Relaxed surfaces of MnGeRh (P63/mmc)

Miller indices refer to the conventional cell with roughly a = 4.3 Å, c = 5.5 Å. A slab's termination, or an adsorbate's site, needn't be the most stable one. Unless it was free, the lattice is the bulk crystal's, which may come from another functional.

A (0001) slab (8 Ge, 8 Mn and 8 Rh atoms, net moment 31.8 μB), relaxed in r2SCAN:
24
Lattice="4.2587 0 0 0 7.3763 0 0 0 25.3344" pbc="T T F"
Mn 0 0.008 7.452
Ge 0 2.496 8.496
Ge 2.129 6.073 8.461
Rh 2.129 1.157 8.714
Rh 0 4.959 8.818
Mn 2.129 3.654 9.793
Mn 0 7.365 10.055
Ge 2.129 1.224 11.304
Rh 0 2.454 11.272
Ge 0 4.912 11.333
Rh 2.129 6.145 11.364
Mn 2.129 3.654 12.6
Mn 0 0.034 12.735
Ge 0 2.464 14.031
Rh 0 4.919 13.971
Ge 2.129 6.153 14.001
Rh 2.129 1.234 14.063
Mn 2.129 3.7 15.28
Mn 0 0.034 15.541
Rh 2.129 6.106 16.517
Rh 0 2.531 16.621
Ge 2.129 1.193 16.838
Ge 0 4.992 16.873
Mn 2.129 3.68 17.883

A (0001) slab (4 Ge, 4 Mn and 4 Rh atoms, net moment 16.1 μB), relaxed in r2SCAN with the first 6 atoms held:
12
Lattice="4.2587 0 0 -2.1294 3.6881 0 0 0 23.9601" pbc="T T F"
Rh 2.129 1.229 9.919
Ge 0 2.459 9.919
Mn 0 0 11.293
Ge 2.129 1.229 12.667
Rh 0 2.459 12.667
Mn 0 0 14.041
Ge 2.129 1.229 7.198
Rh 0 2.459 7.429
Mn 0 0 8.471
Rh 2.129 1.229 15.4
Ge 0 2.459 15.554
Mn 0 0 16.665

A (10-12) slab (10 Ge, 10 Mn and 10 Rh atoms, net moment 41.2 μB), relaxed in r2SCAN:
30
Lattice="4.2587 0 0 0 9.1994 0 0 0 23.8902" pbc="T T F"
Ge 2.129 9.179 7.219
Mn 0 1.654 7.49
Mn 2.129 6.333 7.476
Ge 2.129 3.463 7.702
Rh 0 4.535 7.736
Rh 0 8.164 7.925
Rh 2.129 1.55 9.363
Ge 0 6.253 9.442
Mn 2.129 7.941 9.726
Mn 0 3.188 9.84
Rh 2.129 5.038 10.013
Ge 0 0.483 10.079
Rh 0 7.712 11.557
Ge 2.129 3.187 11.659
Mn 2.129 0.328 11.945
Mn 0 4.927 11.945
Ge 2.129 6.668 12.231
Rh 0 2.143 12.334
Ge 0 0.172 13.811
Rh 2.129 4.817 13.877
Mn 0 6.666 14.05
Mn 2.129 1.913 14.165
Ge 0 3.602 14.449
Rh 2.129 8.305 14.527
Rh 0 1.691 15.965
Rh 0 5.32 16.154
Ge 2.129 6.392 16.188
Mn 2.129 3.522 16.414
Mn 0 8.201 16.4
Ge 2.129 0.676 16.671

A (10-13) slab (28 Ge, 28 Mn and 28 Rh atoms, net moment 114.5 μB), relaxed in r2SCAN:
84
Lattice="8.5174 0 0 2.1294 12.3548 0 0 0 25.8271" pbc="T T F"
Mn 8.513 1.395 7.38
Ge 2.194 2.977 7.787
Ge 6.317 2.973 7.794
Mn 2.087 5.839 7.948
Mn 6.426 5.838 7.946
Rh 8.512 4.04 8.006
Rh 4.259 4.233 7.991
Ge 6.378 8.63 8.191
Ge 2.134 8.667 8.192
Rh 4.249 7.507 8.714
Rh 8.521 7.544 8.733
Mn 4.262 10.265 8.706
Mn 8.513 10.284 8.715
Rh 2.076 0.768 9.018
Rh 6.441 0.772 9.037
Ge 6.387 12.017 9.346
Ge 2.13 11.951 9.463
Mn 4.257 2.295 9.586
Mn 8.517 2.341 9.835
Ge 4.253 5.439 10.015
Ge 8.518 5.437 9.967
Rh 6.391 4.15 10.247
Rh 2.122 4.139 10.262
Mn 2.125 7.006 10.464
Mn 6.388 7 10.47
Rh 2.128 9.796 10.635
Rh 6.391 9.839 10.555
Ge 4.275 8.674 11.063
Ge 8.501 8.677 11.081
Mn 4.264 11.5 11.222
Mn 8.52 11.512 11.247
Ge 2.138 1.937 11.402
Ge 6.386 1.967 11.432
Rh 4.271 0.836 11.948
Rh 8.513 0.868 12.075
Mn 4.278 3.674 12.06
Mn 8.491 3.728 12.116
Rh 4.257 6.524 12.301
Rh 8.513 6.515 12.292
Ge 2.127 5.393 12.767
Ge 6.383 5.393 12.794
Mn 2.129 8.195 12.914
Mn 6.388 8.195 12.914
Ge 6.393 10.997 13.033
Ge 2.132 10.997 13.06
Rh 4.263 9.874 13.535
Rh 8.52 9.866 13.527
Mn 2.156 0.307 13.711
Mn 6.368 0.361 13.768
Rh 2.134 3.167 13.752
Rh 6.376 3.199 13.879
Ge 4.261 2.068 14.395
Ge 8.509 2.098 14.425
Mn 4.256 4.877 14.58
Mn 8.512 4.89 14.605
Ge 4.275 7.713 14.746
Ge 8.501 7.716 14.764
Rh 2.131 6.594 15.192
Rh 6.385 6.551 15.272
Mn 2.134 9.384 15.364
Mn 6.388 9.389 15.357
Rh 6.385 12.24 15.58
Rh 2.137 12.25 15.565
Ge 8.523 10.951 15.812
Ge 4.258 10.953 15.861
Mn 2.13 1.694 15.992
Mn 6.39 1.74 16.242
Ge 2.128 4.439 16.364
Ge 6.389 4.373 16.481
Rh 4.206 3.263 16.79
Rh 8.571 3.267 16.809
Mn 4.264 6.106 17.112
Mn 8.514 6.124 17.121
Rh 4.255 8.845 17.094
Rh 8.527 8.883 17.113
Ge 2.125 7.723 17.635
Ge 6.398 7.76 17.636
Rh 8.518 12.157 17.836
Rh 4.264 12.349 17.821
Mn 2.172 10.55 17.88
Mn 6.35 10.551 17.881
Ge 4.33 1.062 18.034
Ge 8.452 1.058 18.04
Mn 2.134 2.64 18.448

A (11-24) slab (18 Ge, 18 Mn and 18 Rh atoms, net moment 73.6 μB), relaxed in r2SCAN with the first 18 atoms held:
54
Lattice="7.3763 0 0 0 10.1373 0 0 0 23.5775" pbc="T T F"
Ge 2.459 0.148 10.634
Rh 4.918 0.148 10.634
Mn 3.688 2.682 10.634
Rh 2.459 5.217 10.634
Ge 4.918 5.217 10.634
Mn 3.688 7.751 10.634
Mn 0 0.893 11.789
Ge 1.229 3.428 11.789
Rh 6.147 3.428 11.789
Mn 0 5.962 11.789
Rh 1.229 8.496 11.789
Ge 6.147 8.496 11.789
Rh 2.459 1.639 12.943
Ge 4.918 1.639 12.943
Mn 3.688 4.173 12.943
Ge 2.459 6.707 12.943
Rh 4.918 6.707 12.943
Mn 3.688 9.242 12.943
Ge 1.269 0.558 7.21
Mn 0.017 3.022 7.222
Ge 6.107 5.627 7.21
Mn 7.36 8.09 7.222
Rh 6.251 0.545 7.541
Rh 1.125 5.614 7.541
Mn 3.652 1.21 8.228
Mn 3.725 6.279 8.228
Ge 2.533 3.793 8.282
Ge 4.844 8.861 8.282
Rh 4.964 3.771 8.38
Rh 2.413 8.84 8.38
Rh 1.271 2.009 9.525
Ge 6.14 1.982 9.529
Mn 7.358 4.485 9.534
Ge 1.237 7.051 9.529
Rh 6.105 7.077 9.525
Mn 0.018 9.553 9.534
Mn 7.358 2.371 14.044
Ge 6.14 4.873 14.048
Mn 0.018 7.439 14.044
Ge 1.237 9.942 14.048
Rh 1.271 4.847 14.053
Rh 6.105 9.915 14.053
Rh 4.964 3.084 15.198
Rh 2.413 8.153 15.198
Mn 3.725 0.576 15.35
Ge 2.533 3.063 15.296
Mn 3.652 5.645 15.35
Ge 4.844 8.131 15.296
Rh 1.125 1.241 16.037
Rh 6.251 6.31 16.037
Ge 6.107 1.229 16.368
Mn 0.017 3.834 16.355
Ge 1.269 6.297 16.368
Mn 7.36 8.902 16.355
